Relaxed structures from a DFT study of Mn on Zn's site at the intrinsic stacking fault on (111) in ZnS (F-43m)

They can include metastable forms and reference structures, such as a clean host or a free molecule. Learned potentials proposed many of the starting structures, and made any amorphous part.

A guest at one site (MnS96Zn95, net moment 5 μB), relaxed in r2SCAN:
192
Lattice="11.4345 -6.6017 0 0 13.2034 0 0 0 24.9151" pbc="T T T"
Zn 3.821 -0.005 0.008
Zn 1.906 3.312 0.008
Zn 11.426 6.596 0.008
S 5.719 -3.301 2.325
S 9.53 -3.301 2.324
S 3.817 -0.003 2.339
S 7.625 -0.001 2.325
S 1.906 3.307 2.339
S 5.717 3.3 2.324
S 9.528 3.301 2.325
S 0.001 6.603 2.325
S 3.812 6.603 2.325
S 7.622 6.601 2.325
S 11.43 6.599 2.339
S 1.906 9.903 2.324
Zn 7.625 -4.402 3.102
Zn 1.906 -1.101 3.106
Zn 5.723 -1.103 3.109
Zn 9.531 -1.101 3.102
Zn 0 2.201 3.106
Zn 3.813 2.201 3.106
Zn 7.622 2.2 3.102
Zn 1.906 5.508 3.109
Zn 5.716 5.501 3.102
Zn 9.524 5.498 3.109
Zn 0 8.804 3.102
Zn 3.812 8.804 3.102
S 7.624 -4.402 5.436
S 1.906 -1.101 5.44
S 5.72 -1.102 5.442
S 9.53 -1.101 5.436
S 0 2.201 5.44
S 3.812 2.201 5.44
S 7.623 2.2 5.436
S 1.906 5.504 5.442
S 5.717 5.501 5.436
S 9.527 5.5 5.442
S 0 8.803 5.436
S 3.812 8.803 5.436
Zn 9.529 -5.502 6.215
Zn 3.812 -2.201 6.215
Zn 7.626 -2.202 6.216
Zn 1.906 1.1 6.215
Zn 5.718 1.1 6.215
Zn 9.529 1.1 6.213
Zn 0.001 4.402 6.215
Zn 3.812 4.402 6.215
Zn 7.621 4.4 6.216
Zn 1.906 7.705 6.216
Zn 5.718 7.702 6.213
Zn 0 11.003 6.215
S 9.529 -5.501 8.549
S 3.812 -2.201 8.549
S 7.624 -2.201 8.549
S 1.906 1.1 8.549
S 5.718 1.1 8.549
S 9.529 1.1 8.546
S 0 4.401 8.549
S 3.812 4.401 8.549
S 7.623 4.401 8.549
S 1.906 7.703 8.549
S 5.718 7.702 8.546
S 0 11.003 8.549
Zn 5.718 -3.301 9.329
Zn 9.53 -3.301 9.331
Zn 0 0 9.33
Zn 3.812 0 9.33
Zn 7.624 0 9.329
Zn 1.906 3.301 9.33
Zn 5.717 3.301 9.331
Zn 9.529 3.3 9.329
Zn 0 6.602 9.329
Zn 3.812 6.602 9.329
Zn 7.623 6.602 9.329
Zn 1.906 9.903 9.331
S 5.717 -3.301 11.667
S 9.529 -3.301 11.668
S 0.001 0 11.667
S 3.812 0 11.667
S 7.624 0.001 11.667
S 1.906 3.301 11.667
S 5.718 3.301 11.668
S 9.53 3.3 11.667
S 0 6.602 11.667
S 3.813 6.602 11.667
S 7.623 6.602 11.667
S 1.906 9.902 11.668
Zn 9.529 -5.502 12.45
Zn 3.812 -2.2 12.45
Zn 7.622 -2.2 12.448
Zn 5.718 1.1 12.45
Zn 0.001 4.401 12.45
Zn 3.812 4.401 12.45
Zn 7.625 4.402 12.448
Zn 1.906 7.701 12.449
Zn 0 11.003 12.45
Zn 1.906 1.1 12.451
Zn 9.529 1.1 12.451
Zn 5.718 7.702 12.451
S 9.529 -5.501 14.787
S 3.811 -2.201 14.787
S 7.62 -2.198 14.785
S 1.906 1.1 14.788
S 5.717 1.101 14.787
S 9.529 1.1 14.789
S 0 4.401 14.787
S 3.812 4.401 14.787
S 7.627 4.403 14.785
S 1.906 7.698 14.785
S 5.718 7.702 14.789
S 0.001 11.003 14.787
Zn 5.716 -3.3 15.567
Zn 9.525 -3.299 15.559
Zn 0 0 15.566
Zn 3.812 0 15.566
Zn 7.622 0.001 15.567
Zn 1.906 3.301 15.566
Zn 5.722 3.303 15.559
Zn 9.531 3.301 15.567
Zn 0 6.6 15.567
Zn 3.812 6.6 15.567
Zn 7.624 6.603 15.567
Zn 1.906 9.898 15.559
S 5.715 -3.3 17.9
S 9.52 -3.295 17.89
S 0.001 0.001 17.899
S 3.811 0.001 17.899
S 7.621 0.002 17.9
S 1.906 3.3 17.899
S 5.727 3.306 17.89
S 9.532 3.302 17.9
S 0 6.599 17.9
S 3.812 6.599 17.9
S 7.626 6.604 17.9
S 1.906 9.892 17.89
Zn 7.621 -4.399 18.677
Zn 11.424 -4.395 18.663
Zn 5.716 -1.099 18.679
Zn 9.526 -1.099 18.677
Zn 3.823 2.207 18.663
Zn 7.626 2.202 18.677
Zn 1.906 5.5 18.679
Zn 5.721 5.503 18.677
Zn 9.531 5.502 18.679
Zn 0.001 8.799 18.677
Zn 3.812 8.799 18.677
Zn 1.906 12.09 18.663
S 7.613 -4.396 21.012
S 11.387 -4.374 20.993
S 5.715 -1.099 21.014
S 9.52 -1.093 21.012
S 3.86 2.228 20.993
S 7.634 2.205 21.012
S 1.906 5.499 21.014
S 5.727 5.508 21.012
S 9.532 5.503 21.014
S -0.001 8.791 21.012
S 3.813 8.791 21.012
S 1.906 12.048 20.993
Zn 7.62 -2.199 21.793
Zn 11.424 -2.186 21.792
Mn 1.906 1.1 21.793
Zn 5.736 1.102 21.792
Zn 9.529 1.1 21.795
Zn 3.823 4.416 21.792
Zn 7.627 4.403 21.793
Zn 11.427 4.384 21.792
Zn 1.906 7.698 21.793
Zn 5.718 7.702 21.795
Zn 9.511 7.704 21.792
Zn 3.819 10.986 21.792
S 9.529 -5.502 24.127
S 3.813 -2.201 24.127
S 7.624 -2.201 24.127
S 5.718 1.099 24.127
S 9.529 1.1 24.129
S 0.001 4.402 24.127
S 3.811 4.402 24.127
S 7.623 4.401 24.127
S 1.906 7.702 24.127
S 5.718 7.702 24.129
S -0.001 11.003 24.127
S 1.906 1.1 24.188
Zn 5.718 -3.301 24.906
Zn 9.53 -3.301 24.905
Zn 7.624 0 24.906
Zn 5.717 3.301 24.905
Zn 9.529 3.301 24.906
Zn 0.001 6.602 24.906
Zn 3.812 6.602 24.906
Zn 7.623 6.601 24.906
Zn 1.906 9.903 24.905

A guest at one site (MnS96Zn95, net moment 5 μB), relaxed in r2SCAN:
192
Lattice="11.4345 -6.6017 0 0 13.2034 0 0 0 24.9151" pbc="T T T"
S 5.717 -3.301 2.322
S 9.53 -3.301 2.324
S 0 0 2.323
S 3.812 0 2.323
S 7.623 0 2.322
S 1.906 3.301 2.323
S 5.717 3.3 2.324
S 9.529 3.301 2.322
S 0 6.601 2.322
S 3.812 6.601 2.322
S 7.623 6.602 2.322
S 1.906 9.903 2.324
Zn 7.623 -4.401 3.098
Zn 1.906 -1.099 3.101
Zn 5.718 -1.101 3.099
Zn 9.528 -1.1 3.098
Zn 0.001 2.2 3.101
Zn 3.811 2.2 3.101
Zn 7.624 2.201 3.098
Zn 1.906 5.502 3.099
Zn 5.718 5.502 3.098
Zn 9.529 5.501 3.099
Zn 0 8.802 3.098
Zn 3.812 8.802 3.098
S 7.622 -4.4 5.432
S 1.906 -1.099 5.435
S 5.717 -1.1 5.433
S 9.527 -1.1 5.432
S 0.001 2.2 5.435
S 3.811 2.2 5.435
S 7.625 2.202 5.432
S 1.906 5.501 5.433
S 5.719 5.502 5.432
S 9.529 5.502 5.433
S 0.001 8.8 5.432
S 3.811 8.8 5.432
Zn 9.527 -5.5 6.207
Zn 7.623 -2.2 6.211
Zn 11.432 -2.199 6.207
Zn 1.906 1.1 6.219
Zn 5.719 1.102 6.207
Zn 9.529 1.1 6.21
Zn 3.814 4.402 6.207
Zn 7.624 4.401 6.211
Zn 1.906 7.701 6.211
Zn 5.717 7.702 6.21
Zn 0 11 6.207
Zn 3.811 11 6.207
S 9.523 -5.498 8.54
S 7.623 -2.2 8.545
S 11.429 -2.197 8.54
S 5.723 1.103 8.54
S 9.529 1.1 8.543
S 3.817 4.405 8.54
S 7.624 4.401 8.545
S 1.906 7.701 8.545
S 5.717 7.702 8.543
S 0 10.996 8.54
S 3.812 10.996 8.54
S 1.906 1.1 8.555
Zn 5.718 -3.303 9.327
Zn 9.528 -3.3 9.329
Zn 3.824 -0.007 9.314
Zn 7.625 0 9.327
Zn 1.906 3.315 9.314
Zn 5.718 3.301 9.329
Zn 9.528 3.299 9.327
Zn -0.001 6.603 9.327
Zn 3.813 6.603 9.327
Zn 7.621 6.601 9.327
Zn 11.423 6.595 9.314
Zn 1.906 9.902 9.329
S 3.863 -0.03 11.647
S 1.906 3.36 11.647
S 11.384 6.572 11.647
S 9.532 -3.303 11.668
S 7.635 -0.005 11.665
S 11.433 0.013 11.665
S 5.714 3.299 11.668
S 9.519 3.293 11.665
S 3.814 6.614 11.665
S 7.611 6.597 11.665
S 1.906 9.906 11.668
S 5.727 9.894 11.665
Mn 1.906 1.1 12.447
Zn 7.626 -2.202 12.452
Zn 11.427 -2.182 12.452
Zn 5.737 1.097 12.452
Zn 9.529 1.1 12.455
Zn 3.819 4.419 12.452
Zn 7.62 4.399 12.452
Zn 11.422 4.386 12.452
Zn 1.906 7.706 12.452
Zn 5.717 7.702 12.455
Zn 9.509 7.699 12.452
Zn 3.824 10.987 12.452
S 3.813 -2.201 14.79
S 7.624 -2.201 14.79
S 1.906 1.1 14.846
S 5.718 1.099 14.79
S 9.529 1.1 14.792
S 0.001 4.402 14.79
S 3.811 4.402 14.79
S 7.622 4.401 14.79
S 11.433 4.401 14.79
S 1.906 7.703 14.79
S 5.717 7.702 14.792
S 9.528 7.701 14.79
Zn 5.718 -3.301 15.57
Zn 9.53 -3.301 15.569
Zn 3.82 -0.005 15.586
Zn 7.624 -0.001 15.57
Zn 1.906 3.31 15.586
Zn 5.717 3.3 15.569
Zn 9.528 3.301 15.57
Zn 0.001 6.603 15.57
Zn 3.811 6.602 15.571
Zn 7.623 6.601 15.57
Zn 11.426 6.597 15.586
Zn 1.906 9.903 15.569
S 5.719 -3.301 17.904
S 9.53 -3.301 17.903
S 3.817 -0.003 17.917
S 7.624 -0.001 17.904
S 1.906 3.307 17.917
S 5.716 3.3 17.903
S 9.527 3.3 17.904
S 0.001 6.603 17.904
S 3.811 6.603 17.904
S 7.622 6.6 17.904
S 11.429 6.599 17.917
S 1.906 9.903 17.903
Zn 7.624 -4.402 18.681
Zn 1.906 -1.101 18.685
Zn 5.722 -1.103 18.688
Zn 9.53 -1.101 18.681
Zn 0 2.201 18.685
Zn 3.812 2.201 18.685
Zn 7.622 2.199 18.681
Zn 1.906 5.507 18.688
Zn 5.716 5.501 18.681
Zn 9.524 5.498 18.688
Zn 0 8.804 18.681
Zn 3.812 8.804 18.681
S 7.624 -4.402 21.015
S 1.906 -1.101 21.018
S 5.72 -1.102 21.02
S 9.53 -1.101 21.015
S 0 2.201 21.018
S 3.812 2.201 21.018
S 7.622 2.2 21.015
S 1.906 5.504 21.02
S 5.717 5.501 21.015
S 9.527 5.5 21.02
S 0 8.803 21.015
S 3.812 8.803 21.015
Zn 9.529 -5.502 21.794
Zn 3.812 -2.201 21.794
Zn 7.626 -2.202 21.794
Zn 1.906 1.1 21.794
Zn 5.718 1.1 21.794
Zn 9.529 1.1 21.792
Zn 0 4.402 21.794
Zn 3.811 4.401 21.794
Zn 7.621 4.4 21.794
Zn 1.906 7.705 21.794
Zn 5.717 7.702 21.792
Zn 0 11.003 21.794
S 9.529 -5.502 24.128
S 3.812 -2.201 24.128
S 7.624 -2.201 24.128
S 1.906 1.1 24.128
S 5.717 1.1 24.128
S 9.529 1.1 24.126
S 0 4.401 24.128
S 3.811 4.401 24.128
S 7.622 4.4 24.128
S 1.906 7.703 24.128
S 5.717 7.702 24.126
S 0 11.003 24.128
Zn 5.718 -3.301 24.903
Zn 9.53 -3.301 24.905
Zn 0 0 24.905
Zn 3.812 0 24.905
Zn 7.623 0 24.903
Zn 1.906 3.301 24.905
Zn 5.716 3.3 24.905
Zn 9.529 3.301 24.903
Zn 0 6.602 24.903
Zn 3.812 6.602 24.903
Zn 7.623 6.601 24.903
Zn 1.906 9.904 24.905

A guest at one site (MnS96Zn95, net moment 5 μB), relaxed in r2SCAN:
192
Lattice="11.4345 -6.6017 0 0 13.2034 0 0 0 24.9151" pbc="T T T"
S 5.714 -3.299 2.319
S 9.529 -3.302 2.321
S 0 0 2.322
S 3.811 0 2.321
S 7.623 0 2.324
S 1.906 3.3 2.321
S 5.721 3.303 2.319
S 9.53 3.301 2.321
S 0 6.597 2.319
S 3.812 6.602 2.324
S 7.624 6.602 2.321
S 1.906 9.903 2.321
Zn 7.62 -4.399 3.092
Zn 1.906 -1.101 3.099
Zn 5.716 -1.099 3.1
Zn 9.529 -1.102 3.1
Zn 0 2.201 3.099
Zn 3.816 2.203 3.092
Zn 7.625 2.201 3.1
Zn 1.906 5.5 3.1
Zn 5.719 5.502 3.1
Zn 9.529 5.501 3.099
Zn 0 8.798 3.092
Zn 3.81 8.803 3.1
S 7.614 -4.396 5.424
S 1.905 -1.1 5.433
S 5.715 -1.098 5.434
S 9.529 -1.104 5.434
S 0 2.199 5.433
S 3.821 2.206 5.424
S 7.627 2.202 5.434
S 1.906 5.498 5.434
S 5.72 5.503 5.434
S 9.53 5.502 5.433
S 0 8.791 5.424
S 3.809 8.804 5.434
Zn 9.518 -5.495 6.196
Zn 3.81 -2.2 6.214
Zn 7.62 -2.199 6.211
Zn 1.917 1.107 6.196
Zn 5.721 1.102 6.211
Zn 9.529 1.097 6.211
Zn 0 4.399 6.214
Zn 3.815 4.403 6.211
Zn 7.625 4.402 6.214
Zn 1.906 7.698 6.211
Zn 5.715 7.704 6.211
Zn 0 10.99 6.196
S 9.482 -5.474 8.526
S 3.809 -2.199 8.549
S 7.613 -2.194 8.545
S 1.954 1.128 8.526
S 5.729 1.105 8.545
S 9.528 1.088 8.545
S 0 4.397 8.549
S 3.822 4.408 8.545
S 7.627 4.403 8.549
S 1.907 7.69 8.545
S 5.707 7.707 8.545
S 0 10.948 8.526
Zn 5.714 -3.299 9.331
Zn 9.517 -3.287 9.33
Mn 0 0 9.332
Zn 3.83 0.003 9.33
Zn 7.623 0 9.332
Zn 1.918 3.315 9.33
Zn 5.721 3.303 9.331
Zn 9.523 3.283 9.33
Zn 0 6.597 9.331
Zn 3.812 6.602 9.332
Zn 7.605 6.605 9.33
Zn 1.912 9.885 9.33
S 5.717 -3.301 11.669
S 9.528 -3.301 11.669
S 0 0 11.727
S 3.812 0.001 11.669
S 7.623 0 11.67
S 1.907 3.301 11.669
S 5.718 3.301 11.669
S 9.53 3.3 11.669
S 0 6.601 11.669
S 3.812 6.602 11.67
S 7.623 6.603 11.669
S 1.905 9.901 11.669
Zn 9.52 -5.496 12.47
Zn 3.811 -2.2 12.453
Zn 7.623 -2.2 12.454
Zn 1.915 1.106 12.47
Zn 5.718 1.1 12.454
Zn 9.529 1.1 12.454
Zn 0 4.4 12.453
Zn 3.812 4.401 12.454
Zn 7.624 4.401 12.453
Zn 1.906 7.701 12.454
Zn 5.717 7.702 12.454
Zn 0 10.992 12.47
S 9.524 -5.499 14.804
S 3.811 -2.2 14.791
S 7.623 -2.2 14.791
S 1.911 1.103 14.804
S 5.718 1.1 14.791
S 9.529 1.099 14.791
S 0 4.4 14.791
S 3.812 4.401 14.791
S 7.624 4.401 14.791
S 1.906 7.701 14.791
S 5.717 7.702 14.791
S 0 10.997 14.804
Zn 5.717 -3.301 15.57
Zn 9.528 -3.297 15.575
Zn 0 0 15.57
Zn 3.816 -0.001 15.575
Zn 7.623 0 15.57
Zn 1.907 3.305 15.575
Zn 5.718 3.301 15.57
Zn 9.526 3.298 15.575
Zn 0 6.601 15.57
Zn 3.812 6.602 15.57
Zn 7.62 6.6 15.575
Zn 1.909 9.9 15.575
S 5.718 -3.301 17.903
S 9.529 -3.299 17.907
S 0 0 17.905
S 3.813 -0.001 17.907
S 7.623 0 17.904
S 1.906 3.302 17.907
S 5.717 3.3 17.903
S 9.528 3.3 17.907
S 0 6.602 17.903
S 3.812 6.602 17.904
S 7.622 6.601 17.907
S 1.908 9.902 17.907
Zn 7.623 -4.401 18.682
Zn 1.906 -1.1 18.682
Zn 5.719 -1.101 18.682
Zn 9.529 -1.099 18.682
Zn 0 2.2 18.682
Zn 3.812 2.2 18.682
Zn 7.622 2.2 18.682
Zn 1.906 5.503 18.682
Zn 5.716 5.5 18.682
Zn 9.529 5.501 18.682
Zn 0 8.802 18.682
Zn 3.813 8.801 18.682
S 7.623 -4.401 21.016
S 1.906 -1.1 21.015
S 5.718 -1.101 21.016
S 9.529 -1.1 21.016
S 0 2.2 21.015
S 3.812 2.2 21.016
S 7.623 2.2 21.016
S 1.906 5.502 21.016
S 5.717 5.501 21.016
S 9.529 5.501 21.015
S 0 8.802 21.016
S 3.812 8.802 21.016
Zn 9.529 -5.502 21.792
Zn 3.812 -2.201 21.791
Zn 7.624 -2.201 21.793
Zn 1.906 1.1 21.792
Zn 5.717 1.1 21.793
Zn 9.529 1.101 21.793
Zn 0 4.401 21.791
Zn 3.811 4.401 21.793
Zn 7.623 4.401 21.791
Zn 1.906 7.702 21.793
Zn 5.718 7.701 21.793
Zn 0 11.003 21.792
S 9.529 -5.502 24.126
S 3.811 -2.2 24.124
S 7.623 -2.201 24.127
S 1.906 1.1 24.126
S 5.718 1.1 24.127
S 9.529 1.1 24.127
S 0 4.4 24.124
S 3.812 4.401 24.127
S 7.624 4.401 24.124
S 1.906 7.702 24.127
S 5.717 7.702 24.127
S 0 11.003 24.126
Zn 5.716 -3.3 24.901
Zn 9.529 -3.301 24.902
Zn 0 0 24.903
Zn 3.812 0 24.902
Zn 7.623 0 24.904
Zn 1.906 3.301 24.902
Zn 5.719 3.301 24.901
Zn 9.529 3.301 24.902
Zn 0 6.6 24.901
Zn 3.812 6.602 24.904
Zn 7.624 6.601 24.902
Zn 1.906 9.903 24.902

A guest at one site (MnS96Zn95, net moment 5 μB), relaxed in r2SCAN:
192
Lattice="11.4345 -6.6017 0 0 13.2034 0 0 0 24.9151" pbc="T T T"
S 5.719 -3.302 2.325
S 9.529 -3.301 2.325
S 0 0 2.325
S 3.812 0 2.325
S 7.623 0 2.322
S 1.906 3.301 2.325
S 5.716 3.3 2.325
S 9.529 3.301 2.325
S 0 6.603 2.325
S 3.812 6.602 2.322
S 7.624 6.601 2.325
S 1.906 9.903 2.325
Zn 7.624 -4.402 3.103
Zn 1.906 -1.1 3.102
Zn 5.718 -1.101 3.1
Zn 9.529 -1.1 3.1
Zn 0 2.2 3.102
Zn 3.811 2.2 3.103
Zn 7.623 2.2 3.1
Zn 1.906 5.502 3.1
Zn 5.717 5.501 3.1
Zn 9.529 5.501 3.102
Zn 0 8.803 3.103
Zn 3.812 8.802 3.1
S 7.624 -4.402 5.436
S 1.906 -1.1 5.436
S 5.718 -1.1 5.434
S 9.529 -1.1 5.434
S 0 2.2 5.436
S 3.811 2.2 5.436
S 7.624 2.2 5.434
S 1.907 5.501 5.434
S 5.717 5.502 5.434
S 9.529 5.501 5.436
S 0 8.803 5.436
S 3.812 8.802 5.434
Zn 9.53 -5.502 6.214
Zn 3.813 -2.201 6.21
Zn 7.623 -2.201 6.211
Zn 1.905 1.1 6.214
Zn 5.718 1.1 6.211
Zn 9.529 1.1 6.211
Zn 0 4.402 6.21
Zn 3.812 4.401 6.211
Zn 7.623 4.401 6.21
Zn 1.906 7.702 6.211
Zn 5.718 7.702 6.211
Zn 0 11.004 6.214
S 9.53 -5.502 8.548
S 3.813 -2.201 8.543
S 7.622 -2.2 8.544
S 1.906 1.1 8.548
S 5.719 1.101 8.544
S 9.529 1.099 8.544
S 0 4.402 8.543
S 3.813 4.401 8.544
S 7.622 4.4 8.543
S 1.906 7.701 8.544
S 5.717 7.702 8.544
S 0 11.003 8.548
Zn 5.718 -3.301 9.328
Zn 9.529 -3.299 9.324
Zn 0.001 0 9.336
Zn 3.814 -0.001 9.324
Zn 7.623 0 9.327
Zn 1.906 3.303 9.324
Zn 5.718 3.301 9.328
Zn 9.527 3.299 9.324
Zn 0 6.602 9.328
Zn 3.812 6.602 9.327
Zn 7.621 6.6 9.324
Zn 1.908 9.901 9.324
S 5.719 -3.302 11.666
S 9.529 -3.294 11.66
S 0.001 0 11.676
S 3.818 -0.004 11.66
S 7.623 0 11.664
S 1.906 3.307 11.66
S 5.717 3.3 11.666
S 9.523 3.297 11.66
S 0 6.603 11.666
S 3.812 6.601 11.664
S 7.618 6.598 11.661
S 1.912 9.899 11.66
Zn 9.517 -5.495 12.436
Zn 7.623 -2.199 12.45
Zn 1.918 1.107 12.436
Zn 5.72 1.1 12.45
Zn 9.528 1.098 12.45
Zn 3.813 4.403 12.45
Zn 1.907 7.7 12.45
Zn 5.716 7.702 12.45
Zn 0 10.988 12.436
Zn 3.813 -2.202 12.451
Zn 0 4.402 12.451
Zn 7.622 4.4 12.451
S 9.478 -5.472 14.769
S 3.81 -2.2 14.789
S 7.614 -2.193 14.787
S 1.958 1.13 14.768
S 5.729 1.104 14.787
S 9.527 1.088 14.787
S 0 4.398 14.789
S 3.821 4.409 14.787
S 7.626 4.402 14.789
S 1.908 7.69 14.787
S 5.706 7.706 14.787
S 0 10.943 14.769
Zn 5.715 -3.3 15.569
Zn 9.519 -3.285 15.569
Mn 0.001 0 15.562
Zn 3.831 0.001 15.569
Zn 7.623 0 15.572
Zn 1.917 3.317 15.569
Zn 5.72 3.302 15.569
Zn 9.521 3.283 15.569
Zn 0 6.598 15.569
Zn 3.812 6.601 15.572
Zn 7.604 6.603 15.569
Zn 1.915 9.885 15.569
S 5.718 -3.301 17.903
S 9.53 -3.3 17.903
S 3.813 -0.001 17.903
S 7.623 0 17.905
S 1.906 3.302 17.903
S 5.717 3.301 17.903
S 9.528 3.301 17.903
S 0 6.602 17.903
S 3.812 6.601 17.905
S 7.623 6.6 17.903
S 1.907 9.902 17.903
S 0 0 17.959
Zn 7.624 -4.402 18.68
Zn 1.914 -1.105 18.698
Zn 5.718 -1.101 18.683
Zn 9.53 -1.1 18.683
Zn 0 2.21 18.698
Zn 3.812 2.2 18.68
Zn 7.623 2.2 18.683
Zn 1.906 5.502 18.683
Zn 5.717 5.501 18.683
Zn 9.521 5.497 18.698
Zn 0 8.803 18.68
Zn 3.813 8.802 18.682
S 7.624 -4.402 21.015
S 1.911 -1.103 21.029
S 5.719 -1.102 21.017
S 9.53 -1.099 21.017
S 0 2.206 21.029
S 3.811 2.2 21.015
S 7.622 2.2 21.017
S 1.906 5.503 21.017
S 5.717 5.5 21.017
S 9.524 5.498 21.029
S 0 8.803 21.015
S 3.813 8.802 21.017
Zn 9.529 -5.501 21.797
Zn 3.817 -2.204 21.8
Zn 7.625 -2.201 21.793
Zn 1.907 1.1 21.797
Zn 5.717 1.099 21.793
Zn 9.529 1.102 21.793
Zn 0 4.407 21.8
Zn 3.811 4.4 21.793
Zn 7.619 4.398 21.8
Zn 1.906 7.703 21.793
Zn 5.719 7.701 21.793
Zn 0 11.002 21.797
S 9.529 -5.501 24.131
S 3.814 -2.202 24.133
S 7.624 -2.201 24.127
S 1.907 1.1 24.131
S 5.717 1.1 24.127
S 9.529 1.101 24.127
S 0 4.404 24.133
S 3.811 4.401 24.127
S 7.621 4.4 24.133
S 1.906 7.703 24.127
S 5.718 7.701 24.127
S 0 11.002 24.131
Zn 5.72 -3.302 24.907
Zn 9.529 -3.301 24.907
Zn 0 0 24.906
Zn 3.812 -0.001 24.907
Zn 7.623 0 24.904
Zn 1.906 3.301 24.907
Zn 5.715 3.299 24.907
Zn 9.529 3.301 24.907
Zn 0 6.604 24.907
Zn 3.812 6.602 24.904
Zn 7.623 6.601 24.907
Zn 1.907 9.902 24.907

A guest at one site (MnS96Zn95, net moment 5 μB), relaxed in r2SCAN:
192
Lattice="11.4345 -6.6017 0 0 13.2034 0 0 0 24.9151" pbc="T T T"
S 5.714 -3.299 2.322
S 9.519 -3.295 2.311
S 0.001 0.001 2.321
S 3.811 0.001 2.321
S 7.62 0.003 2.322
S 1.906 3.3 2.321
S 5.727 3.307 2.311
S 9.532 3.303 2.322
S 0 6.599 2.322
S 3.812 6.599 2.322
S 7.626 6.604 2.322
S 1.906 9.892 2.311
Zn 7.62 -4.399 3.099
Zn 11.423 -4.394 3.084
Zn 5.716 -1.099 3.101
Zn 9.526 -1.098 3.099
Zn 3.823 2.207 3.084
Zn 7.626 2.203 3.099
Zn 1.906 5.5 3.101
Zn 5.72 5.503 3.099
Zn 9.531 5.503 3.101
Zn 0 8.799 3.099
Zn 3.811 8.799 3.099
Zn 1.906 12.091 3.084
S 7.612 -4.396 5.433
S 11.387 -4.373 5.414
S 5.715 -1.098 5.436
S 9.519 -1.093 5.433
S 3.86 2.229 5.414
S 7.634 2.206 5.433
S 1.906 5.499 5.436
S 5.727 5.509 5.433
S 9.531 5.503 5.436
S -0.001 8.791 5.433
S 3.813 8.791 5.433
S 1.906 12.048 5.414
Zn 7.62 -2.198 6.215
Zn 11.424 -2.185 6.213
Mn 1.906 1.101 6.213
Zn 5.736 1.103 6.213
Zn 9.529 1.101 6.216
Zn 3.823 4.416 6.213
Zn 7.626 4.404 6.215
Zn 11.427 4.385 6.213
Zn 1.906 7.699 6.215
Zn 5.717 7.702 6.216
Zn 9.511 7.704 6.213
Zn 3.819 10.987 6.213
S 9.529 -5.501 8.548
S 3.812 -2.2 8.548
S 7.623 -2.2 8.549
S 5.718 1.1 8.548
S 9.529 1.101 8.549
S 0 4.402 8.548
S 3.811 4.402 8.548
S 7.623 4.402 8.549
S 1.906 7.702 8.549
S 5.717 7.702 8.549
S 0 11.003 8.548
S 1.906 1.101 8.607
Zn 5.717 -3.301 9.332
Zn 9.529 -3.301 9.331
Zn 3.821 -0.005 9.348
Zn 7.623 0.001 9.332
Zn 1.906 3.312 9.348
Zn 5.717 3.301 9.332
Zn 9.529 3.301 9.332
Zn 0 6.602 9.332
Zn 3.812 6.602 9.332
Zn 7.623 6.602 9.332
Zn 11.426 6.597 9.348
Zn 1.906 9.903 9.331
S 5.718 -3.301 11.67
S 9.529 -3.301 11.67
S 3.816 -0.002 11.683
S 7.624 0 11.67
S 1.906 3.307 11.682
S 5.717 3.301 11.67
S 9.528 3.301 11.67
S 0 6.603 11.67
S 3.812 6.603 11.67
S 7.623 6.602 11.67
S 11.43 6.599 11.682
S 1.906 9.903 11.67
Zn 9.525 -5.5 12.458
Zn 7.623 -2.2 12.454
Zn 11.432 -2.198 12.458
Zn 1.906 1.101 12.453
Zn 5.721 1.102 12.458
Zn 9.529 1.101 12.453
Zn 3.815 4.404 12.458
Zn 7.623 4.401 12.454
Zn 1.906 7.703 12.454
Zn 5.717 7.702 12.453
Zn -0.001 10.999 12.458
Zn 3.812 10.999 12.458
S 9.528 -5.5 14.794
S 3.811 -2.202 14.794
S 7.623 -2.2 14.791
S 11.433 -2.2 14.794
S 1.906 1.101 14.792
S 5.719 1.102 14.794
S 9.529 1.101 14.791
S 3.813 4.402 14.794
S 7.623 4.402 14.791
S 1.906 7.702 14.791
S 5.717 7.702 14.791
S 0 11.002 14.794
Zn 5.718 -3.301 15.57
Zn 9.528 -3.3 15.572
Zn 0 0.001 15.569
Zn 3.811 0 15.569
Zn 7.624 0 15.57
Zn 1.906 3.301 15.569
Zn 5.719 3.302 15.572
Zn 9.528 3.301 15.57
Zn 0 6.603 15.57
Zn 3.812 6.603 15.57
Zn 7.622 6.602 15.57
Zn 1.906 9.901 15.572
S 5.718 -3.301 17.903
S 9.528 -3.3 17.905
S 0 0 17.903
S 3.811 0 17.903
S 7.624 0 17.903
S 1.906 3.301 17.903
S 5.718 3.301 17.905
S 9.529 3.301 17.903
S 0 6.603 17.903
S 3.812 6.603 17.903
S 7.623 6.602 17.903
S 1.906 9.903 17.905
Zn 7.623 -4.401 18.681
Zn 1.906 -1.1 18.68
Zn 5.717 -1.1 18.679
Zn 9.529 -1.1 18.681
Zn 0 2.201 18.68
Zn 3.811 2.201 18.68
Zn 7.623 2.201 18.681
Zn 1.906 5.502 18.679
Zn 5.717 5.502 18.681
Zn 9.529 5.502 18.679
Zn 0 8.803 18.681
Zn 3.812 8.803 18.681
S 7.623 -4.401 21.015
S 1.906 -1.1 21.014
S 5.717 -1.099 21.012
S 9.529 -1.1 21.015
S 0 2.201 21.014
S 3.811 2.201 21.014
S 7.623 2.201 21.015
S 1.906 5.501 21.012
S 5.718 5.502 21.015
S 9.53 5.502 21.012
S 0 8.802 21.015
S 3.812 8.802 21.015
Zn 9.529 -5.501 21.79
Zn 3.812 -2.2 21.79
Zn 7.622 -2.199 21.789
Zn 1.906 1.101 21.791
Zn 5.717 1.101 21.79
Zn 9.529 1.101 21.793
Zn 0 4.401 21.79
Zn 3.811 4.401 21.79
Zn 7.625 4.402 21.789
Zn 1.906 7.701 21.789
Zn 5.717 7.702 21.793
Zn 0 11.003 21.79
S 9.529 -5.501 24.124
S 3.811 -2.2 24.124
S 7.619 -2.198 24.122
S 1.906 1.101 24.125
S 5.717 1.101 24.124
S 9.529 1.101 24.127
S 0 4.401 24.124
S 3.812 4.401 24.124
S 7.627 4.404 24.122
S 1.906 7.698 24.122
S 5.717 7.702 24.127
S 0.001 11.003 24.124
Zn 5.716 -3.3 24.903
Zn 9.525 -3.298 24.895
Zn 0 0 24.902
Zn 3.812 0 24.902
Zn 7.622 0.002 24.903
Zn 1.906 3.302 24.902
Zn 5.721 3.304 24.895
Zn 9.53 3.302 24.903
Zn 0 6.601 24.903
Zn 3.812 6.601 24.903
Zn 7.624 6.603 24.903
Zn 1.906 9.898 24.895
